Relaxed crystal structures

Sr3GeO5 (I4/mcm), relaxed in r2SCAN:
{"group": "I4/mcm", "cell": {"a": 6.882, "c": 11.233}, "sites": [["Sr", "4a", 0, 0, 0.25], ["Sr", "8h", 0.1803, 0.6803, 0], ["Ge", "4b", 0, 0.5, 0.25], ["O", "4c", 0, 0, 0], ["O", "16l", 0.1408, 0.6408, 0.347]]}

Ca3SiO5 (I4/mcm), relaxed in r2SCAN:
{"group": "I4/mcm", "cell": {"a": 6.459, "c": 10.484}, "sites": [["Ca", "4a", 0, 0, 0.25], ["Ca", "8h", 0.1825, 0.6825, 0], ["Si", "4b", 0, 0.5, 0.25], ["O", "4c", 0, 0, 0], ["O", "16l", 0.1394, 0.6394, 0.3459]]}

Sr3GeO5 (P4/ncc), relaxed in r2SCAN:
{"group": "P4/ncc", "origin": 2, "cell": {"a": 7.074, "c": 11.118}, "sites": [["Sr", "4c", 0.25, 0.25, 0.0113], ["Sr", "8f", 0.0559, 0.9441, 0.25], ["Ge", "4b", 0.75, 0.25, 0], ["O", "4c", 0.25, 0.25, 0.2922], ["O", "16g", 0.0756, 0.6629, 0.4022]]}

Ba3GeO5 (P4/ncc), relaxed in r2SCAN:
{"group": "P4/ncc", "origin": 2, "cell": {"a": 7.341, "c": 11.673}, "sites": [["Ba", "4c", 0.25, 0.25, -0.0007], ["Ba", "8f", 0.0659, 0.9341, 0.25], ["Ge", "4b", 0.75, 0.25, 0], ["O", "4c", 0.25, 0.25, 0.2753], ["O", "16g", 0.0982, 0.636, 0.4074]]}
